Relaxed surfaces of C (P63/mmc)

Miller indices refer to the conventional cell with roughly a = 2.5 Å, c = 6.7 Å. A slab's termination, or an adsorbate's site, needn't be the most stable one. Unless it was free, the lattice is the bulk crystal's, which may come from another functional.

A (0001) slab (C8), relaxed in r2SCAN+D4:
8
Lattice="2.4532 0 0 -1.2266 2.1245 0 0 0 23.1486" pbc="T T F"
C 0 0 6.51
C 0 1.416 6.51
C 0 0 9.887
C 1.227 0.708 9.887
C 0 0 13.262
C 0 1.416 13.262
C 0 0 16.639
C 1.227 0.708 16.638

A (1 0 -1 11) slab (C72), relaxed in r2SCAN+D4:
72
Lattice="2.4532 0 0 1.2266 24.3258 0 0 0 24.9129" pbc="T T F"
C 2.452 0.044 6.638
C 2.452 23.742 6.768
C 2.452 22.322 7.11
C 1.225 21.644 7.285
C 1.225 20.268 7.654
C 2.452 19.587 7.843
C 2.452 18.221 8.228
C 2.454 6.466 8.416
C 1.225 17.54 8.421
C 1.228 5.844 8.532
C 1.228 4.415 8.849
C 1.225 16.176 8.81
C 2.454 3.739 9.014
C 2.452 15.495 9.005
C 2.454 2.363 9.384
C 2.452 14.133 9.398
C 1.228 1.686 9.579
C 1.225 13.453 9.595
C 1.228 0.325 9.976
C 1.225 12.094 9.996
C 2.452 11.416 10.2
C 1.228 23.971 10.17
C 2.452 10.061 10.616
C 1.228 22.605 10.552
C 2.454 21.923 10.741
C 1.225 9.386 10.828
C 2.454 20.557 11.118
C 1.225 8.037 11.252
C 1.228 19.874 11.307
C 2.452 7.36 11.459
C 1.228 18.509 11.688
C 2.452 6.003 11.866
C 2.454 17.828 11.879
C 1.225 5.323 12.064
C 2.454 16.464 12.264
C 1.225 3.961 12.456
C 1.228 15.783 12.457
C 2.452 3.28 12.649
C 1.228 14.421 12.849
C 2.452 1.916 13.034
C 2.455 13.741 13.047
C 1.225 1.234 13.225
C 2.455 12.383 13.454
C 2.452 24.195 13.606
C 1.228 11.707 13.661
C 1.225 23.513 13.795
C 1.228 10.357 14.085
C 1.225 22.146 14.172
C 2.455 9.682 14.297
C 2.452 21.464 14.36
C 2.455 8.328 14.713
C 2.452 20.099 14.743
C 1.228 7.65 14.917
C 1.226 19.419 14.937
C 1.228 6.29 15.317
C 1.226 18.057 15.333
C 2.455 5.61 15.515
C 2.452 17.381 15.529
C 2.455 4.248 15.908
C 2.452 16.005 15.899
C 1.228 3.567 16.103
C 1.226 15.328 16.064
C 1.226 13.899 16.381
C 1.228 2.203 16.492
C 2.452 13.277 16.497
C 2.455 1.523 16.685
C 2.455 0.156 17.07
C 2.455 23.801 17.259
C 2.455 22.425 17.628
C 1.228 21.748 17.802
C 1.228 20.327 18.145
C 2.455 19.699 18.275

A (1 0 -1 11) slab (C72), relaxed in r2SCAN+D4:
72
Lattice="2.4532 0 0 1.2266 24.3258 0 0 0 23.3403" pbc="T T F"
C 2.447 0.51 6.739
C 2.462 12.285 6.712
C 1.235 11.66 6.85
C 2.447 24.21 6.853
C 1.235 10.243 7.205
C 2.447 22.78 7.161
C 1.22 22.1 7.321
C 2.462 9.567 7.385
C 1.22 20.719 7.672
C 2.461 8.193 7.761
C 2.446 20.037 7.854
C 1.235 7.513 7.953
C 2.446 18.669 8.233
C 1.235 6.148 8.344
C 1.22 17.988 8.425
C 2.461 5.469 8.541
C 1.22 16.626 8.819
C 2.461 4.11 8.944
C 2.446 15.947 9.02
C 1.234 3.433 9.149
C 2.446 14.591 9.432
C 1.234 2.078 9.56
C 1.22 13.917 9.643
C 2.461 1.4 9.761
C 1.22 12.564 10.061
C 0.007 0.039 10.158
C 2.446 11.886 10.264
C 2.46 23.684 10.354
C 2.446 10.526 10.662
C 2.46 22.321 10.741
C 1.22 9.845 10.857
C 1.234 21.64 10.934
C 1.22 8.482 11.246
C 1.233 20.277 11.321
C 2.446 7.801 11.44
C 2.46 19.595 11.514
C 2.446 6.438 11.827
C 2.46 18.232 11.901
C 1.22 5.757 12.02
C 1.233 17.551 12.094
C 1.22 4.393 12.406
C 1.233 16.189 12.483
C 2.446 3.712 12.599
C 2.46 15.508 12.678
C 2.446 2.349 12.987
C 2.46 14.148 13.077
C 1.219 1.668 13.182
C 1.233 13.47 13.279
C 1.219 0.308 13.58
C 1.233 12.117 13.697
C 1.219 23.955 13.78
C 2.46 11.442 13.908
C 1.219 22.601 14.192
C 2.46 10.086 14.32
C 2.446 21.924 14.396
C 1.233 9.408 14.521
C 2.445 20.564 14.799
C 1.233 8.045 14.915
C 1.219 19.885 14.997
C 2.46 7.365 15.108
C 1.219 18.52 15.388
C 2.46 5.996 15.486
C 2.445 17.841 15.579
C 1.233 5.314 15.668
C 1.233 3.933 16.02
C 2.445 16.467 15.956
C 1.218 15.791 16.135
C 2.46 3.254 16.179
C 2.46 1.823 16.487
C 1.218 14.373 16.49
C 1.233 1.198 16.601
C 2.445 13.748 16.628

A (1 0 -1 10) slab (C64), relaxed in r2SCAN+D4:
64
Lattice="2.4532 0 0 0 22.2925 0 0 0 24.3888" pbc="T T F"
C 0 0.176 6.624
C 1.227 21.845 6.77
C 1.227 20.434 7.149
C 0 19.761 7.34
C 0 18.396 7.746
C 1.227 17.72 7.954
C 0 6.655 8.239
C 1.227 6.037 8.373
C 1.227 16.365 8.377
C 0 15.69 8.59
C 1.227 4.617 8.728
C 0 3.945 8.911
C 0 14.339 9.021
C 1.227 13.665 9.238
C 0 2.579 9.315
C 1.227 1.908 9.527
C 1.227 12.317 9.678
C 0 11.645 9.9
C 1.227 0.556 9.957
C 0 22.173 10.166
C 0 10.302 10.351
C 1.227 9.632 10.58
C 0 20.818 10.583
C 1.227 20.141 10.788
C 1.227 8.293 11.038
C 1.227 18.785 11.202
C 0 7.622 11.262
C 0 18.109 11.41
C 0 6.276 11.704
C 0 16.755 11.83
C 1.227 5.602 11.921
C 1.227 16.079 12.041
C 1.227 4.25 12.348
C 1.227 14.728 12.468
C 0 3.574 12.559
C 0 14.054 12.685
C 0 2.221 12.979
C 0 12.707 13.127
C 1.227 1.544 13.187
C 1.227 12.036 13.351
C 1.227 0.189 13.601
C 1.227 10.697 13.809
C 0 21.804 13.806
C 0 10.028 14.038
C 0 20.449 14.223
C 1.227 19.774 14.432
C 0 8.684 14.489
C 1.227 8.012 14.711
C 1.227 18.422 14.861
C 0 17.75 15.074
C 1.227 6.664 15.15
C 0 5.99 15.368
C 0 16.384 15.478
C 1.227 15.713 15.661
C 0 4.639 15.799
C 1.227 3.964 16.012
C 1.227 14.293 16.016
C 0 13.675 16.149
C 1.227 2.609 16.435
C 0 1.934 16.642
C 0 0.568 17.048
C 1.227 22.188 17.24
C 1.227 20.777 17.619
C 0 20.154 17.765

A (10-19) slab (C60), relaxed in r2SCAN+D4:
60
Lattice="2.4532 0 0 1.2266 20.278 0 0 0 25.1645" pbc="T T F"
C 2.415 0.413 6.682
C 2.415 20.07 6.835
C 2.414 18.664 7.236
C 1.187 17.995 7.44
C 1.187 16.638 7.874
C 2.413 15.967 8.096
C 2.414 14.623 8.553
C 1.256 4.828 8.741
C 1.187 13.954 8.784
C 2.482 4.22 8.904
C 2.482 2.82 9.329
C 1.188 12.615 9.254
C 1.256 2.158 9.545
C 2.415 11.947 9.492
C 1.256 0.809 9.998
C 2.416 10.614 9.973
C 0.029 0.139 10.221
C 1.19 9.949 10.218
C 1.19 8.621 10.714
C 1.257 19.07 10.667
C 2.484 18.397 10.888
C 2.417 7.959 10.965
C 2.485 17.05 11.332
C 2.418 6.637 11.472
C 1.259 16.379 11.555
C 1.191 5.974 11.721
C 1.26 15.035 12.009
C 1.192 4.645 12.213
C 2.487 14.366 12.24
C 2.419 3.978 12.453
C 2.488 13.029 12.711
C 2.42 2.641 12.925
C 1.261 12.362 12.952
C 1.193 1.972 13.155
C 1.262 11.033 13.444
C 1.194 0.628 13.609
C 2.489 10.37 13.693
C 3.648 20.235 13.833
C 2.489 9.048 14.199
C 1.196 18.888 14.277
C 1.263 8.386 14.451
C 2.423 18.215 14.497
C 1.264 7.058 14.947
C 2.424 16.868 14.943
C 2.491 6.393 15.191
C 1.197 16.198 15.166
C 1.198 14.849 15.62
C 2.491 5.06 15.673
C 2.424 14.187 15.836
C 1.265 4.392 15.91
C 2.424 12.787 16.26
C 1.266 3.053 16.38
C 1.197 12.179 16.424
C 2.493 2.384 16.612
C 2.493 1.04 17.068
C 1.267 0.369 17.291
C 2.493 19.29 17.724
C 1.266 18.621 17.928
C 1.265 17.216 18.329
C 2.492 16.594 18.483

A (11-20) slab (C36), relaxed in r2SCAN+D4:
36
Lattice="4.2491 0 0 0 6.7524 0 0 0 26.5126" pbc="T T F"
C 2.956 5.064 7.861
C 4.184 5.064 7.855
C 2.189 1.688 9.048
C 0.75 5.064 8.976
C 2.137 5.064 8.977
C 3.419 1.688 9.056
C 1.377 1.688 10.17
C 4.236 1.688 10.171
C 0.025 5.064 10.206
C 2.863 5.064 10.206
C 2.1 1.688 11.4
C 3.511 1.688 11.4
C 0.737 5.064 11.435
C 2.15 5.064 11.435
C 1.388 1.688 12.629
C 4.224 1.688 12.63
C 0.029 5.064 12.659
C 2.858 5.064 12.659
C 2.096 1.688 13.853
C 3.516 1.688 13.853
C 0.737 5.064 13.883
C 2.15 5.064 13.883
C 1.388 1.688 15.078
C 4.223 1.688 15.078
C 0.024 5.064 15.113
C 2.862 5.064 15.112
C 2.1 1.688 16.307
C 3.511 1.688 16.307
C 0.748 5.064 16.342
C 2.137 5.064 16.342
C 1.375 1.688 17.536
C 4.236 1.688 17.536
C 2.955 5.064 17.457
C 4.185 5.064 17.465
C 2.19 1.688 18.657
C 3.418 1.688 18.652

A (11-21) slab (C36), relaxed in r2SCAN+D4:
36
Lattice="4.2491 0 0 2.1245 6.8629 0 0 0 25.6919" pbc="T T F"
C 3.25 4.687 7.278
C 4.479 4.679 7.275
C 2.433 4.533 8.386
C 5.295 4.526 8.384
C 1.894 1.036 8.928
C 3.123 1.033 8.93
C 3.159 4.356 9.601
C 4.57 4.353 9.601
C 1.079 0.853 10.033
C 3.939 0.854 10.034
C 2.446 4.168 10.816
C 5.282 4.167 10.816
C 1.804 0.655 11.246
C 3.215 0.655 11.246
C 3.154 3.974 12.025
C 4.574 3.974 12.025
C 1.091 0.455 12.46
C 3.927 0.456 12.46
C 2.446 3.776 13.232
C 5.283 3.777 13.232
C 1.799 0.258 13.667
C 3.219 0.258 13.667
C 3.159 3.577 14.446
C 4.57 3.578 14.446
C 1.091 0.065 14.876
C 3.927 0.064 14.876
C 2.435 3.378 15.658
C 5.294 3.379 15.659
C 3.929 6.742 16.091
C 5.339 6.739 16.091
C 3.25 3.199 16.762
C 4.48 3.196 16.764
C 3.203 6.569 17.308
C 6.065 6.562 17.306
C 4.019 6.416 18.417
C 5.248 6.408 18.413

A (11-29) slab (C68), relaxed in r2SCAN+D4:
68
Lattice="4.2491 0 0 2.1245 12.9407 0 0 0 23.5805" pbc="T T F"
C 0.133 0.78 6.557
C 1.361 0.781 6.557
C 2.887 6.744 6.862
C 4.115 6.746 6.859
C 4.304 12.759 7.136
C 5.688 12.759 7.136
C 2.067 5.784 7.443
C 4.933 5.785 7.443
C 2.165 11.708 7.774
C 3.578 11.708 7.774
C 2.794 4.735 8.084
C 4.207 4.736 8.085
C 4.29 10.661 8.416
C 5.702 10.661 8.415
C 0.671 3.693 8.731
C 2.081 3.691 8.729
C 2.164 9.617 9.061
C 3.58 9.619 9.064
C 2.794 2.647 9.376
C 4.209 2.648 9.378
C 1.455 8.577 9.707
C 4.287 8.578 9.709
C 0.668 1.605 10.02
C 2.086 1.605 10.02
C 2.164 7.533 10.353
C 3.579 7.534 10.354
C 2.795 0.559 10.661
C 4.209 0.559 10.661
C 1.455 6.487 10.997
C 4.288 6.487 10.997
C 2.794 12.452 11.302
C 4.21 12.453 11.303
C 2.163 5.442 11.638
C 3.58 5.442 11.637
C 2.086 11.406 11.943
C 4.918 11.406 11.943
C 1.455 4.396 12.278
C 4.288 4.396 12.278
C 2.794 10.361 12.584
C 4.21 10.361 12.584
C 2.164 3.349 12.919
C 3.579 3.349 12.919
C 2.085 9.315 13.227
C 4.92 9.315 13.227
C 1.456 2.302 13.561
C 4.288 2.303 13.561
C 2.794 8.272 13.873
C 4.211 8.271 13.871
C 2.165 1.259 14.202
C 3.58 1.26 14.205
C 2.085 7.232 14.519
C 4.919 7.23 14.517
C 1.454 0.215 14.849
C 0.043 0.217 14.851
C 2.796 6.188 15.166
C 4.208 6.187 15.164
C 4.291 12.112 15.495
C 5.704 12.113 15.496
C 2.084 5.141 15.807
C 4.92 5.14 15.807
C 2.182 11.064 16.137
C 3.566 11.063 16.138
C 2.81 4.089 16.445
C 4.194 4.089 16.445
C 4.383 10.102 16.722
C 5.611 10.105 16.719
C 0.763 3.127 17.023
C 1.991 3.127 17.024
